Relaxed structures from a DFT study of these cases:
- W on Ga's site with added H near the interface of amorphous HfO2 on amorphous InGa3Zn2O8
- W on Ga's site near the interface of amorphous HfO2 on amorphous InGa3Zn2O8

They can include metastable forms and reference structures, such as a clean host or a free molecule. Learned potentials proposed many of the starting structures, and made any amorphous part.

A periodic cell (Ga29HHf40In10O160WZn20, charge +3, net moment 1 μB), relaxed in HSE06:
261
Lattice="11 0 0 0 11 0 0 0 25.96" pbc="T T T"
Ga 0.834 5.018 0.031
O 6.179 8.506 0.029
O 0.584 1.428 0.46
Ga 1.759 9.453 0.562
O 4.309 10.969 0.636
O 4.487 5.834 0.757
O 10.22 5.965 0.803
Zn 4.825 1.851 0.92
O 3.338 8.487 0.948
O 0.315 8.275 0.964
In 9.768 2.501 1.081
O 7.786 9.992 1.279
O 1.752 5.742 1.516
Zn 7.343 0.891 1.691
O 7.156 5.821 1.725
Zn 2.57 3.871 1.849
Zn 7.005 8.065 1.767
In 9.807 9.897 1.811
Zn 5.629 4.542 1.867
O 1.049 10.456 1.992
O 3.169 1.99 2.074
Ga 4.49 9.797 2.084
Ga 1.41 1.349 2.185
O 6.225 2.654 2.158
Ga 8.976 5.725 2.207
Ga 0.526 6.922 2.293
O 0.722 3.158 2.444
O 8.841 7.721 2.45
O 9.335 0.961 2.519
In 3.492 6.782 2.491
O 9.018 3.86 2.554
O 5.812 0.091 2.878
O 5.262 8.153 2.854
O 3.969 4.655 3.047
O 1.732 7.901 3.287
O 10.478 5.905 3.441
Zn 7.51 3.192 3.518
O 3.36 10.287 3.475
Zn 4.122 1.116 3.634
Ga 1.542 9.777 3.732
Ga 0.063 4.169 3.85
O 10.245 9.706 3.966
O 1.139 0.822 4.136
Ga 6.7 10.666 4.393
In 10.013 0.853 4.549
In 9.038 8.071 4.495
Ga 3.354 4.297 4.726
O 3.76 6.788 4.655
O 7.076 8.915 4.749
Ga 5.437 7.875 4.771
O 1.565 4.64 4.9
O 10.176 3.005 5.018
O 3.602 2.353 5.053
O 6.611 3.811 5.062
O 8.005 0.757 5.152
O 8.703 6.24 5.423
O 1.625 9.32 5.559
O 5.544 0.397 5.683
Ga 2.713 7.9 5.705
Ga 7.232 5.276 5.868
In 1.935 1.383 6.015
O 6.077 6.672 6.08
O 4.391 8.727 6.114
Zn 5.17 2.928 6.19
O 3.927 4.503 6.486
O 10.05 8.01 6.483
O 10.932 0.561 6.665
Zn 0.15 9.587 6.721
Ga 10.461 3.413 6.77
Ga 7.155 0.715 6.868
Zn 1.736 5.095 6.863
Ga 4.615 10.329 6.878
Zn 4.486 6.248 7.08
O 1.26 3.003 7.221
O 10.724 5.202 7.165
H 6.996 7.537 7.236
O 3.025 0.129 7.349
O 2.42 6.923 7.313
W 9.4 6.577 7.399
O 6.403 2.286 7.535
O 8.029 5.152 7.612
O 8.486 10.755 7.805
O 9.344 2.509 7.864
O 7.672 7.749 7.929
O 6.041 10.485 8.053
Ga 9.939 0.779 8.297
O 0.486 9.723 8.648
Ga 7.519 9.434 8.784
In 7.73 3.458 8.864
Ga 2.26 10.34 8.878
Zn 1.714 2.766 9.036
O 4.542 6.391 9.012
Zn 5.426 1.483 9.104
O 3.793 2.82 9.16
O 10.051 6.843 9.187
Ga 2.652 7.166 9.295
O 3.417 8.974 9.356
Ga 4.176 4.558 9.697
O 2.367 5.346 9.72
O 1.827 0.784 9.867
O 6.109 4.48 9.962
Ga 10.714 8.7 10.018
O 9.882 0.958 10.147
O 7.075 1.89 10.126
O 8.927 9.289 10.109
In 6.305 6.595 10.168
O 6.373 8.808 10.246
O 4.539 0.403 10.366
O 1.271 7.767 10.525
O 8.856 4.055 10.605
Ga 4.717 9.632 10.641
Ga 9.531 5.789 10.693
O 1.208 3.075 10.836
Ga 8.256 0.853 11.058
In 3.272 1.889 11.101
O 8.121 6.847 11.072
Zn 0.499 0.447 11.195
O 3.686 4.056 11.546
Ga 1.816 4.789 11.502
Ga 7.902 8.775 11.637
Zn 7.189 3.453 11.693
O 10.934 5.26 11.711
O 0.097 9.582 11.822
O 5.181 6.609 11.91
In 10.285 3.055 12.099
O 7.562 10.604 12.182
O 4.455 9.268 12.367
O 8.344 2.01 12.534
Ga 1.12 8 12.46
Ga 4.823 5.021 12.636
O 2.077 6.321 12.789
O 2.995 1.024 12.903
O 0.137 1.283 12.918
O 6.107 3.865 13.172
Zn 5.697 8.013 13.225
O 1.371 3.779 13.321
O 7.597 8.17 13.311
O 10.569 7.386 13.37
Zn 10.383 10.392 13.462
Zn 3.41 10.199 13.605
O 9.712 4.115 13.838
Hf 0.187 5.501 13.873
O 2.091 8.616 14.014
Hf 7.393 0.808 14.115
Hf 1.813 2.047 14.142
O 4.207 5.241 14.367
Zn 8.954 7.529 14.526
Hf 3.123 6.928 14.694
O 8.876 10.68 14.698
O 5.725 1.867 14.931
O 4.894 7.891 14.965
O 0.333 10.544 15.121
Hf 5.361 3.815 15.233
O 6.125 10.465 15.218
O 8.509 2.104 15.345
O 1.59 5.715 15.337
O 3.051 10.795 15.411
O 3.196 2.808 15.484
O 9.975 5.917 15.586
O 7.08 4.897 15.685
O 0.672 1.968 15.799
Hf 8.936 4.099 15.785
Hf 9.976 0.821 16.079
O 7.995 7.872 16.156
Hf 1.527 9.415 16.183
Hf 4.702 0.612 16.273
Hf 6.176 8.747 16.393
O 2.695 7.686 16.583
O 10.948 8.061 16.773
O 10.927 4.041 16.98
Hf 0.569 6.128 17.041
Hf 1.883 2.982 17.176
O 5.268 4.029 17.227
O 4.767 9.811 17.517
O 9.992 10.385 17.524
O 5.483 7.212 17.622
O 6.035 1.214 17.687
O 8.434 4.289 17.755
Hf 9.083 8.491 17.79
O 3.51 1.778 17.854
O 9.597 1.854 17.857
Hf 6.792 5.563 17.857
O 2.106 10.082 17.918
O 2.114 4.846 17.988
O 7.367 9.616 17.976
Hf 3.661 8.101 18.408
O 1.087 1.794 18.637
O 8.203 6.823 18.72
Hf 5.263 2.797 18.862
Hf 10.081 3.656 18.887
O 10.746 5.761 18.911
O 1.686 7.562 19.045
Hf 10.161 0.476 19.23
Hf 6.537 0.021 19.286
Hf 2.697 0.484 19.329
O 6.177 4.675 19.553
O 3.842 6.403 19.607
O 10.1 8.411 19.579
O 6.95 2.096 19.858
Hf 1.789 5.658 19.897
O 4.662 0.967 20.006
O 3.465 9.452 20.017
O 8.443 10.838 20.113
O 0.816 10.768 20.194
O 0.764 3.938 20.337
O 8.92 4.526 20.326
O 9.935 2.099 20.448
O 4.154 3.466 20.447
Hf 9.433 6.514 20.457
Hf 0.895 8.772 20.511
O 6.189 9.82 20.931
O 2.388 1.576 21.16
Hf 4.718 5.366 21.169
Hf 7.539 3.381 21.268
O 0.385 6.804 21.302
O 8.057 7.732 21.354
Hf 0.613 2.339 21.513
O 2.672 5.669 21.734
Hf 4.415 9.114 21.841
Hf 8.117 9.682 21.801
Hf 4.213 2.046 22.007
O 5.264 7.239 21.989
O 10.269 9.482 21.957
O 6.589 4.994 22.053
O 2.299 8.508 22.065
O 6.206 2.241 22.546
O 4.28 0.019 22.551
O 9.077 5.791 22.561
O 8.682 2.854 22.899
O 4.195 4.014 22.901
Hf 7.184 6.774 22.952
Hf 1.659 6.862 23.029
O 0.553 3.499 23.155
O 0.424 1.008 23.265
O 7.048 8.839 23.428
O 8.655 10.81 23.476
Hf 10.662 10.23 23.724
Hf 9.699 4.359 23.78
O 0.447 8.333 24.032
O 4.169 8.963 24.022
O 3.182 1.786 24.069
Hf 7.122 2.312 24.404
O 0.265 5.894 24.413
O 3.052 6.367 24.436
O 5.731 6.046 24.492
Hf 3.93 10.91 24.559
O 6.106 0.419 24.744
Hf 1.279 2.191 24.701
Hf 4.145 4.554 24.745
O 8.35 6.95 24.789
O 8.058 4.091 24.988
O 1.902 10.46 25.017
Hf 7.479 9.978 25.092
Hf 10.164 7.486 25.323
Hf 4.552 7.534 25.375
O 9.606 9.527 25.448
O 5.45 3.13 25.458
O 10.7 3.584 25.518
O 2.362 3.863 25.653
Zn 7.219 5.631 25.755
O 8.237 1.466 25.924

A periodic cell (Ga29HHf40In10O160WZn20, charge +2, net moment 2 μB), relaxed in HSE06:
261
Lattice="11 0 0 0 11 0 0 0 25.96" pbc="T T T"
Ga 0.822 5.012 0.048
O 6.197 8.503 0.017
O 0.587 1.418 0.43
Ga 1.764 9.435 0.553
O 4.298 10.956 0.621
O 4.491 5.821 0.728
O 10.212 5.949 0.799
Zn 4.829 1.84 0.921
O 3.344 8.472 0.933
O 0.333 8.245 0.952
In 9.766 2.49 1.074
O 7.79 9.989 1.27
O 1.751 5.735 1.523
Zn 7.352 0.888 1.695
O 7.155 5.831 1.721
Zn 7.012 8.065 1.775
In 9.814 9.888 1.809
Zn 2.568 3.867 1.86
Zn 5.649 4.536 1.88
O 1.051 10.446 1.961
O 3.167 1.989 2.05
O 6.244 2.64 2.119
Ga 4.49 9.787 2.079
Ga 1.409 1.339 2.168
Ga 8.973 5.719 2.215
Ga 0.525 6.915 2.311
O 0.705 3.152 2.406
O 8.856 7.722 2.447
O 9.328 0.955 2.505
O 9.002 3.851 2.528
In 3.493 6.776 2.49
O 5.26 8.139 2.838
O 5.806 0.08 2.863
O 3.994 4.655 3.021
O 1.731 7.901 3.29
O 10.472 5.887 3.443
Zn 7.524 3.149 3.514
O 3.349 10.274 3.455
Zn 4.11 1.096 3.625
Ga 1.52 9.781 3.731
Ga 0.073 4.15 3.844
O 10.286 9.703 3.937
O 1.15 0.826 4.096
Ga 6.697 10.66 4.383
In 10.025 0.846 4.543
In 9.049 8.085 4.505
O 3.754 6.781 4.647
Ga 3.397 4.275 4.706
O 7.072 8.905 4.728
O 1.605 4.615 4.83
Ga 5.44 7.857 4.767
O 3.619 2.342 5.027
O 10.167 2.992 5.002
O 6.562 3.792 5.006
O 8.016 0.731 5.151
O 8.644 6.25 5.421
O 1.642 9.343 5.568
O 5.552 0.398 5.672
Ga 2.708 7.902 5.697
Ga 7.196 5.233 5.852
In 1.942 1.375 6.005
O 6.059 6.649 6.078
O 4.393 8.717 6.106
Zn 5.18 2.883 6.178
O 10.043 8.027 6.442
O 3.928 4.484 6.479
O 10.933 0.555 6.628
Zn 0.131 9.573 6.71
Ga 10.46 3.381 6.764
Zn 1.75 5.074 6.794
Ga 7.185 0.685 6.87
Ga 4.631 10.321 6.858
O 10.751 5.196 6.975
Zn 4.473 6.231 7.079
O 1.271 3.008 7.22
H 6.984 7.511 7.234
W 9.406 6.511 7.345
O 2.408 6.918 7.31
O 3.066 0.147 7.364
O 6.422 2.257 7.53
O 8.014 5.034 7.538
O 8.511 10.744 7.847
O 9.404 2.483 7.927
O 7.662 7.716 7.928
O 6.06 10.455 8.038
Ga 10 0.738 8.319
O 0.471 9.861 8.66
Ga 7.538 9.399 8.77
In 7.743 3.435 8.858
Ga 2.291 10.384 8.877
Zn 1.711 2.776 9.045
O 4.528 6.385 9.013
Zn 5.435 1.456 9.071
O 9.896 6.527 9.091
O 3.798 2.831 9.174
Ga 2.6 7.168 9.28
O 3.369 8.965 9.414
Ga 4.167 4.572 9.7
O 2.349 5.366 9.759
O 1.883 0.817 9.898
O 6.103 4.472 9.989
O 7.065 1.881 10.137
In 6.305 6.59 10.146
Ga 10.774 8.962 10.133
O 8.953 9.202 10.126
O 9.891 0.9 10.195
O 6.388 8.805 10.254
O 4.58 0.391 10.373
O 1.142 7.761 10.501
Ga 4.722 9.615 10.648
O 8.822 4.017 10.659
Ga 9.483 5.755 10.725
O 1.151 3.077 10.847
Ga 8.248 0.847 11.07
In 3.345 1.899 11.103
O 8.094 6.828 11.12
Zn 0.564 0.621 11.25
Ga 1.787 4.781 11.512
O 3.668 4.061 11.559
Zn 7.118 3.428 11.67
O 10.908 5.279 11.738
Ga 7.894 8.743 11.656
O 5.178 6.622 11.905
O 0.205 9.692 11.875
In 10.224 3.081 12.113
O 7.597 10.579 12.196
O 4.458 9.287 12.385
Ga 1.114 8.014 12.466
O 8.297 2.002 12.56
Ga 4.814 5.037 12.632
O 2.067 6.355 12.788
O 2.962 1.047 12.899
O 0.105 1.35 12.987
O 6.075 3.859 13.181
Zn 5.684 8.013 13.232
O 1.377 3.83 13.332
O 7.581 8.171 13.345
O 10.56 7.431 13.379
Zn 10.384 10.447 13.478
Zn 3.392 10.223 13.602
O 9.703 4.138 13.856
Hf 0.172 5.533 13.877
O 2.09 8.634 14.032
Hf 7.395 0.816 14.128
Hf 1.811 2.101 14.144
O 4.2 5.259 14.368
Zn 8.95 7.551 14.543
Hf 3.116 6.941 14.697
O 8.879 10.692 14.719
O 5.72 1.868 14.944
O 4.889 7.896 14.978
O 0.331 10.558 15.144
Hf 5.342 3.819 15.233
O 6.127 10.464 15.231
O 1.58 5.736 15.337
O 8.509 2.118 15.359
O 3.055 10.81 15.416
O 3.197 2.85 15.49
O 9.969 5.939 15.597
O 7.069 4.906 15.689
O 0.685 1.986 15.807
Hf 8.925 4.116 15.791
Hf 9.982 0.84 16.09
O 7.993 7.875 16.176
Hf 1.534 9.427 16.184
Hf 4.71 0.604 16.284
Hf 6.174 8.747 16.399
O 2.688 7.686 16.593
O 10.947 8.079 16.782
O 10.929 4.055 16.984
Hf 0.571 6.146 17.048
Hf 1.888 2.995 17.186
O 5.268 4.032 17.232
O 4.761 9.808 17.516
O 9.978 10.4 17.533
O 5.479 7.215 17.632
O 6.04 1.213 17.696
O 8.431 4.299 17.759
Hf 9.08 8.502 17.803
O 3.513 1.785 17.855
O 9.601 1.867 17.866
Hf 6.789 5.57 17.863
O 2.108 10.093 17.92
O 2.117 4.861 17.989
O 7.36 9.62 17.991
Hf 3.658 8.104 18.416
O 1.09 1.797 18.639
O 8.2 6.83 18.727
Hf 5.267 2.801 18.866
Hf 10.083 3.667 18.889
O 10.744 5.773 18.912
O 1.683 7.572 19.05
Hf 10.168 0.485 19.236
Hf 6.545 0.031 19.303
Hf 2.703 0.49 19.334
O 6.174 4.682 19.555
O 3.839 6.409 19.614
O 10.1 8.42 19.587
O 6.959 2.104 19.857
Hf 1.789 5.668 19.903
O 4.668 0.971 20.006
O 3.471 9.459 20.019
O 8.453 10.846 20.122
O 0.822 10.774 20.198
O 0.767 3.943 20.328
O 8.919 4.532 20.323
O 4.158 3.468 20.449
O 9.937 2.108 20.451
Hf 9.434 6.518 20.463
Hf 0.894 8.778 20.525
O 6.199 9.829 20.945
O 2.392 1.588 21.155
Hf 4.718 5.367 21.18
Hf 7.544 3.385 21.274
O 0.387 6.805 21.301
O 8.063 7.739 21.354
Hf 0.614 2.345 21.514
O 2.671 5.665 21.736
Hf 4.42 9.116 21.844
Hf 8.133 9.686 21.813
Hf 4.213 2.053 22.018
O 5.272 7.243 21.984
O 10.286 9.487 21.963
O 6.593 4.996 22.052
O 2.305 8.505 22.065
O 4.271 0.022 22.543
O 6.209 2.239 22.535
O 9.08 5.791 22.549
O 8.685 2.86 22.897
O 4.2 4.021 22.904
Hf 7.192 6.777 22.956
Hf 1.661 6.858 23.038
O 0.545 3.512 23.144
O 0.431 1.015 23.255
O 7.074 8.839 23.435
O 8.673 10.814 23.477
Hf 10.684 10.231 23.738
Hf 9.692 4.367 23.787
O 0.443 8.32 24.022
O 4.186 8.963 24.012
O 3.177 1.784 24.059
Hf 7.117 2.306 24.404
O 0.271 5.888 24.416
O 3.064 6.377 24.423
O 5.743 6.048 24.479
Hf 3.919 10.905 24.554
O 6.097 0.415 24.727
Hf 1.276 2.209 24.693
Hf 4.149 4.559 24.76
O 8.363 6.921 24.778
O 8.053 4.081 24.99
O 1.893 10.426 24.99
Hf 7.488 9.997 25.1
Hf 10.169 7.478 25.326
O 5.447 3.118 25.436
Hf 4.568 7.535 25.375
O 9.616 9.518 25.445
O 10.695 3.579 25.509
O 2.357 3.871 25.638
Zn 7.218 5.626 25.758
O 8.242 1.434 25.893

A periodic cell (Ga30Hf40In10O160Zn20), relaxed in r2SCAN:
260
Lattice="11 0 0 0 11 0 0 0 25.96" pbc="T T T"
O 6.205 8.464 0.016
Ga 0.764 4.982 0.117
O 0.572 1.429 0.475
Ga 1.753 9.451 0.587
O 4.274 10.963 0.64
O 4.462 5.798 0.722
O 10.199 5.944 0.902
O 0.371 8.234 0.913
O 3.35 8.484 0.938
Zn 4.802 1.843 0.968
In 9.735 2.502 1.129
O 7.704 10.029 1.283
O 1.754 5.702 1.558
Zn 7.305 0.915 1.706
O 7.126 5.897 1.69
Zn 7.015 8.051 1.8
Zn 2.572 3.861 1.935
Zn 5.66 4.581 1.926
In 9.752 9.867 1.871
O 0.996 10.444 1.994
O 3.143 1.981 2.088
O 6.232 2.663 2.091
Ga 4.447 9.804 2.124
Ga 1.381 1.331 2.222
Ga 0.466 6.894 2.288
O 8.935 7.843 2.388
O 0.69 3.159 2.456
O 8.924 3.829 2.547
Ga 8.842 5.73 2.536
In 3.45 6.784 2.496
O 9.282 0.947 2.551
O 5.738 0.123 2.892
O 5.22 8.131 2.856
O 4.011 4.652 3.059
O 1.692 7.909 3.249
O 10.537 5.884 3.524
O 3.281 10.283 3.483
Zn 7.481 3.121 3.556
Zn 4.044 1.104 3.724
Ga 1.438 9.751 3.785
Ga 0.13 4.165 3.924
O 10.273 9.709 4.018
O 1.116 0.832 4.138
O 8.106 6.101 4.308
Ga 6.657 10.69 4.398
In 9.992 0.85 4.617
In 8.998 8.01 4.554
O 3.655 6.677 4.669
O 7.055 8.945 4.689
Ga 3.435 4.506 4.813
Ga 5.488 7.837 4.76
O 6.527 3.691 5.047
O 1.612 4.644 4.951
O 3.552 2.386 5.075
O 10.186 3.017 5.053
O 7.968 0.762 5.179
O 1.558 9.251 5.609
O 5.492 0.381 5.69
Ga 7.242 5.253 5.667
Ga 2.693 7.863 5.735
In 1.888 1.433 6.043
O 6.032 6.577 5.959
O 4.372 8.701 6.041
Zn 5.126 2.879 6.202
O 9.729 7.956 6.474
O 3.978 4.5 6.585
O 10.929 0.462 6.651
Zn 10.968 9.394 6.702
Ga 10.353 3.541 6.822
Ga 7.133 0.649 6.909
Zn 1.577 5.21 6.892
Ga 4.597 10.274 6.888
Zn 4.594 6.251 7.133
O 10.663 5.29 7.152
O 3.016 0.124 7.333
O 1.175 3.013 7.267
O 8.104 5.047 7.302
O 2.438 6.933 7.366
O 6.36 2.226 7.545
Ga 9.275 6.592 7.671
O 9.294 2.431 7.801
O 8.483 10.691 7.836
O 6.034 10.41 8.053
Ga 9.954 0.735 8.269
O 7.621 7.508 8.32
O 0.451 9.695 8.628
In 7.72 3.506 8.714
Ga 7.569 9.29 8.774
Ga 2.217 10.308 8.818
Zn 1.731 2.796 9.034
O 4.545 6.418 9.043
Zn 5.441 1.472 9.123
O 3.805 2.817 9.183
O 10.222 6.896 9.3
Ga 2.71 7.178 9.316
O 3.478 9.021 9.293
Ga 4.215 4.574 9.67
O 2.39 5.349 9.763
O 1.871 0.741 9.877
O 6.161 4.513 9.884
In 6.477 6.668 9.981
Ga 10.729 8.614 9.992
O 9.916 1.007 10.133
O 7.125 1.935 10.094
O 8.983 9.353 10.2
O 6.416 8.887 10.344
O 4.662 0.45 10.496
O 8.919 4.111 10.489
O 1.404 7.857 10.578
Ga 4.73 9.646 10.632
Ga 9.596 5.852 10.702
O 1.278 3.053 10.862
Ga 8.272 0.851 11.028
In 3.281 1.872 11.128
Zn 0.499 0.391 11.152
O 8.172 6.835 11.245
Zn 7.226 3.49 11.534
Ga 1.884 4.779 11.524
O 3.772 4.059 11.559
O 10.988 5.234 11.743
Ga 7.936 8.775 11.672
O 5.269 6.671 11.79
O 0.147 9.59 11.896
In 10.261 3.081 11.992
O 7.593 10.655 12.239
O 4.378 9.216 12.348
O 8.356 2.06 12.499
Ga 4.917 5.107 12.548
Ga 1.181 8.032 12.479
O 2.143 6.338 12.834
O 0.097 1.306 12.857
O 2.968 0.974 12.952
O 6.325 4.079 13.078
Zn 5.704 8.014 13.169
O 1.495 3.795 13.335
O 10.616 7.381 13.395
O 7.59 8.273 13.393
Zn 10.424 10.394 13.483
Zn 3.473 10.186 13.643
O 9.836 4.08 13.871
Hf 0.266 5.506 13.885
Hf 7.44 0.802 14.085
Hf 1.688 2.009 14.082
O 2.109 8.605 14.092
O 4.314 5.249 14.336
Zn 8.95 7.489 14.507
Hf 3.186 6.921 14.715
O 8.951 10.683 14.723
O 5.769 2.003 14.751
O 4.933 7.938 14.954
Hf 5.689 3.983 15.088
O 0.511 10.719 15.086
O 6.129 10.594 15.262
O 8.516 2.13 15.351
O 1.676 5.666 15.383
O 3.157 2.508 15.501
O 3.284 10.595 15.515
O 7.296 5.036 15.634
O 10.063 5.95 15.607
O 0.546 2.131 15.761
Hf 9.109 4.093 15.818
Hf 9.995 0.851 16.093
Hf 4.63 0.95 16.129
O 7.98 7.889 16.145
Hf 1.58 9.44 16.165
Hf 6.186 8.849 16.405
O 2.73 7.668 16.619
O 0.002 8.098 16.727
O 10.96 4.098 17.038
O 5.391 3.989 17.09
Hf 0.668 6.188 17.076
Hf 1.874 2.997 17.153
O 10.101 10.39 17.504
O 5.98 1.234 17.616
O 5.5 7.199 17.568
Hf 9.138 8.499 17.741
O 8.454 4.277 17.756
Hf 6.847 5.614 17.825
O 9.568 1.848 17.875
O 3.513 1.856 17.885
O 4.935 9.749 17.871
O 7.484 9.686 17.901
O 2.156 10.101 17.907
O 2.175 4.835 18.024
Hf 3.7 8.101 18.435
O 1.082 1.822 18.587
O 8.24 6.853 18.696
Hf 5.276 2.845 18.822
Hf 10.083 3.657 18.91
O 10.759 5.773 18.915
O 1.671 7.54 19.011
Hf 6.411 10.949 19.193
Hf 10.073 0.434 19.252
Hf 2.678 0.514 19.32
O 6.128 4.745 19.478
O 3.849 6.447 19.648
O 10.13 8.45 19.552
O 6.922 2.111 19.808
Hf 1.785 5.646 19.923
O 4.63 0.964 19.994
O 3.288 9.443 20.093
O 8.352 10.827 20.098
O 0.776 10.802 20.18
O 8.898 4.545 20.312
O 4.163 3.473 20.434
O 0.743 3.93 20.362
O 9.893 2.092 20.454
Hf 9.449 6.536 20.459
Hf 0.959 8.794 20.502
O 6.117 9.775 20.9
O 2.361 1.6 21.157
Hf 4.724 5.36 21.185
Hf 7.565 3.328 21.262
O 0.39 6.821 21.286
O 8.037 7.728 21.329
Hf 0.571 2.312 21.545
O 2.658 5.659 21.75
Hf 8.063 9.679 21.794
Hf 4.367 9.099 21.873
O 10.231 9.503 21.936
Hf 4.2 2.05 22.005
O 6.612 4.964 22.012
O 5.253 7.225 22.009
O 2.263 8.501 22.141
O 4.246 0.017 22.543
O 6.207 2.207 22.513
O 9.1 5.791 22.532
O 8.702 2.832 22.886
O 4.205 4.013 22.905
Hf 7.187 6.75 22.959
Hf 1.613 6.835 23.069
O 0.531 3.499 23.159
O 0.39 0.99 23.273
O 7.045 8.809 23.433
O 8.612 10.812 23.468
Hf 10.611 10.205 23.732
Hf 9.673 4.367 23.796
O 0.362 8.294 24.015
O 4.179 8.965 24.032
O 3.149 1.783 24.051
Hf 7.097 2.28 24.405
O 3.046 6.375 24.421
O 0.241 5.865 24.459
O 5.735 6.022 24.475
Hf 3.897 10.911 24.571
O 6.064 0.398 24.723
Hf 1.251 2.187 24.723
Hf 4.122 4.534 24.78
O 8.355 6.873 24.762
O 8.003 4.074 24.948
O 1.876 10.437 25.011
Hf 7.449 9.98 25.12
O 5.415 3.077 25.42
Hf 4.561 7.515 25.383
Hf 10.136 7.452 25.385
O 10.646 3.559 25.522
O 9.554 9.501 25.462
O 2.32 3.855 25.644
Zn 7.221 5.608 25.78
O 8.225 1.432 25.895
